Relaxed crystal structures

Co2GaF7 (P63/mmc), relaxed in r2SCAN+U:
{"group": "P6_3/mmc", "cell": {"a": 5.654, "c": 8.868}, "sites": [["Co", "4f", "1/3", "2/3", 0.0327], ["Ga", "2a", 0, 0, 0], ["F", "2c", "1/3", "2/3", 0.25], ["F", "12k", 0.1696, 0.3392, 0.6026]]}

Co2GaF7 (C2/c), relaxed in r2SCAN+U:
{"group": "C2/c", "cell": {"a": 12.135, "b": 5.256, "c": 7.243, "beta": 94.51}, "sites": [["Ga", "4a", 0, 0, 0], ["Co", "8f", 0.2032, 0.5053, 0.5805], ["F", "4e", 0, 0.8794, 0.25], ["F", "8f", 0.063, 0.3007, 0.0875], ["F", "8f", 0.1442, 0.8406, 0.9775], ["F", "8f", 0.218, 0.3359, 0.8291]]}

Co2GaF7 (P-1), relaxed in r2SCAN+U:
{"group": "P-1", "cell": {"a": 9.105, "b": 4.809, "c": 5.469, "alpha": 90.65, "beta": 87.93, "gamma": 73.83}, "sites": [["Co", "1a", 0, 0, 0], ["Co", "1g", 0, 0.5, 0.5], ["Ga", "2i", 0.3021, 0.8381, 0.3033], ["Co", "2i", 0.3042, 0.3429, 0.801], ["F", "2i", 0.0797, 0.6205, 0.8115], ["F", "2i", 0.0879, 0.7934, 0.3149], ["F", "2i", 0.2157, 0.0603, 1.0187], ["F", "2i", 0.2107, 0.1923, 0.4967], ["F", "2i", 0.3529, 0.5042, 0.1138], ["F", "2i", 0.3468, 0.6548, 0.5952], ["F", "2i", 0.4853, 0.9209, 0.2528]]}

Co2GaF7 (C2221), relaxed in r2SCAN+U:
{"group": "C222_1", "cell": {"a": 20.757, "b": 4.794, "c": 4.598}, "sites": [["Ga", "4a", 0.0621, 0, 0], ["Co", "4a", 0.213, 0, 0], ["Co", "4a", 0.3679, 0, 0], ["F", "4b", 0, 0.8402, 0.25], ["F", "8c", 0.0689, 0.3058, 0.2421], ["F", "8c", 0.1345, 0.8336, 0.2166], ["F", "8c", 0.2109, 0.3165, 0.2919]]}

Co2GaF7 (P-1), relaxed in r2SCAN+U:
{"group": "P-1", "cell": {"a": 35.265, "b": 4.858, "c": 5.408, "alpha": 90.12, "beta": 86.54, "gamma": 89.84}, "sites": [["Co", "1a", 0, 0, 0], ["Co", "1g", 0, 0.5, 0.5], ["Co", "2i", 0.0748, -0.002, 0.3007], ["Co", "2i", 0.0748, 0.498, 0.8007], ["Co", "2i", 0.1496, -0.0045, 0.6016], ["Co", "2i", 0.1496, 0.4961, 0.1015], ["Co", "2i", 0.2244, -0.0083, 0.9019], ["Co", "2i", 0.2244, 0.4925, 0.4012], ["Co", "2i", 0.299, 0.5015, 0.698], ["Ga", "2i", 0.2993, -0.0099, 0.1998], ["Ga", "2i", 0.3988, 0.0046, 0.085], ["Ga", "2i", 0.3987, 0.5015, 0.5856], ["Ga", "1d", 0.5, 0, 0], ["Ga", "1h", 0.5, 0.5, 0.5], ["F", "2i", 0.0222, 0.6831, 0.7989], ["F", "2i", 0.0222, 0.8157, 0.2987], ["F", "2i", 0.0526, 0.3149, 0.5019], ["F", "2i", 0.0527, 0.1822, 1.0019], ["F", "2i", 0.0969, 0.68, 0.1004], ["F", "2i", 0.0969, 0.8143, 0.6], ["F", "2i", 0.1276, 0.3142, 0.8017], ["F", "2i", 0.1276, 0.1795, 0.3022], ["F", "2i", 0.1717, 0.676, 0.4025], ["F", "2i", 0.1712, 0.8169, 0.9047], ["F", "2i", 0.2026, 0.314, 0.1009], ["F", "2i", 0.2026, 0.1723, 0.6011], ["F", "2i", 0.2437, 0.6545, 0.7158], ["F", "2i", 0.2456, 0.8348, 0.22], ["F", "2i", 0.278, 0.166, 0.9167], ["F", "2i", 0.2772, 0.3009, 0.3879], ["F", "2i", 0.3106, 0.678, 1.0171], ["F", "2i", 0.3095, 0.8433, 0.4989], ["F", "2i", 0.3472, 0.1408, 0.1282], ["F", "2i", 0.35, 0.3592, 0.6226], ["F", "2i", 0.3858, 0.7079, 0.2997], ["F", "2i", 0.3857, 0.8038, 0.8004], ["F", "2i", 0.4113, 0.3047, 0.8758], ["F", "2i", 0.4119, 0.2035, 0.3686], ["F", "2i", 0.4493, 0.8753, 0.0413], ["F", "2i", 0.4492, 0.6263, 0.5437], ["F", "2i", 0.4879, 0.3039, 0.2101], ["F", "2i", 0.488, 0.1968, 0.7097]]}

Co2GaF7 (P21212), relaxed in r2SCAN+U:
{"group": "P2_12_12", "cell": {"a": 4.544, "b": 4.779, "c": 41.843}, "sites": [["Ga", "2a", 0, 0, 0.016], ["Ga", "2b", 0, 0.5, 0.9189], ["Ga", "2b", 0, 0.5, 0.1131], ["Ga", "2a", 0, 0, 0.8234], ["Co", "2a", 0, 0, 0.2118], ["Co", "2a", 0, 0, 0.7484], ["Co", "2a", 0, 0, 0.2892], ["Co", "2a", 0, 0, 0.6722], ["Co", "2a", 0, 0, 0.366], ["Co", "2a", 0, 0, 0.5957], ["Co", "2a", 0, 0, 0.4426], ["Co", "2a", 0, 0, 0.5191], ["F", "4c", 0.2497, 0.3208, 0.0141], ["F", "4c", 0.2501, 0.8561, 0.0485], ["F", "4c", 0.2491, 0.3198, 0.0829], ["F", "4c", 0.2524, 0.8182, 0.1113], ["F", "4c", 0.2431, 0.3477, 0.1457], ["F", "4c", 0.2612, 0.8107, 0.18], ["F", "4c", 0.2802, 0.3363, 0.2128], ["F", "4c", 0.208, 0.8165, 0.251], ["F", "4c", 0.293, 0.3151, 0.2896], ["F", "4c", 0.2047, 0.8133, 0.3277], ["F", "4c", 0.2962, 0.3122, 0.366], ["F", "4c", 0.2029, 0.8116, 0.4043], ["F", "4c", 0.2974, 0.3111, 0.4426], ["F", "4c", 0.2023, 0.811, 0.4809]]}

Co2GaF7 (C2221), relaxed in r2SCAN+U:
{"group": "C222_1", "cell": {"a": 19.508, "b": 5.173, "c": 4.521}, "sites": [["Ga", "4a", 0.0687, 0, 0], ["Co", "4a", 0.7811, 0, 0], ["Co", "4a", 0.3705, 0, 0], ["F", "4b", 0, 0.8583, 0.25], ["F", "8c", 0.0716, 0.3017, 0.2207], ["F", "8c", 0.1389, 0.8436, 0.2519], ["F", "8c", 0.2116, 0.336, 0.2764]]}

Co2GaF7 (P21/c), relaxed in r2SCAN+U:
{"group": "P2_1/n", "cell": {"a": 17.495, "b": 4.808, "c": 5.466, "beta": 87.83}, "sites": [["Co", "4e", 0.7502, 0.7299, 0.4989], ["Ga", "4e", 0.9011, 0.7336, 0.8039], ["Co", "4e", 0.9022, 0.2386, 0.3023], ["F", "4e", 0.7904, 0.3942, 0.3113], ["F", "4e", 0.7937, 0.5717, 0.8155], ["F", "4e", 0.8568, 0.912, 0.5206], ["F", "4e", 0.856, 0.0398, 0.9952], ["F", "4e", 0.9261, 0.4285, 0.6144], ["F", "4e", 0.9239, 0.5745, 0.0969], ["F", "4e", 0.9927, 0.9133, 0.751]]}

GaF3 (P6322), relaxed in r2SCAN+U:
{"group": "P6_322", "cell": {"a": 4.74, "c": 4.458}, "sites": [["Ga", "2c", "1/3", "2/3", 0.25], ["F", "6g", 0.3528, 0, 0]]}

Co2GaF7 (P21212), relaxed in r2SCAN+U:
{"group": "P2_12_12", "cell": {"a": 4.562, "b": 4.783, "c": 20.855}, "sites": [["Co", "2a", 0, 0, 0.038], ["Co", "2a", 0, 0, 0.1906], ["Co", "2a", 0, 0, 0.7295], ["Co", "2a", 0, 0, 0.8846], ["Ga", "2a", 0, 0, 0.3408], ["Ga", "2b", 0, 0.5, 0.532], ["F", "4c", 0.2058, 0.814, 0.9615], ["F", "4c", 0.2073, 0.8152, 0.1146], ["F", "4c", 0.2079, 0.8162, 0.808], ["F", "4c", 0.2194, 0.836, 0.2685], ["F", "4c", 0.2383, 0.3104, 0.3339], ["F", "4c", 0.2427, 0.3478, 0.5974], ["F", "4c", 0.246, 0.3163, 0.4716]]}
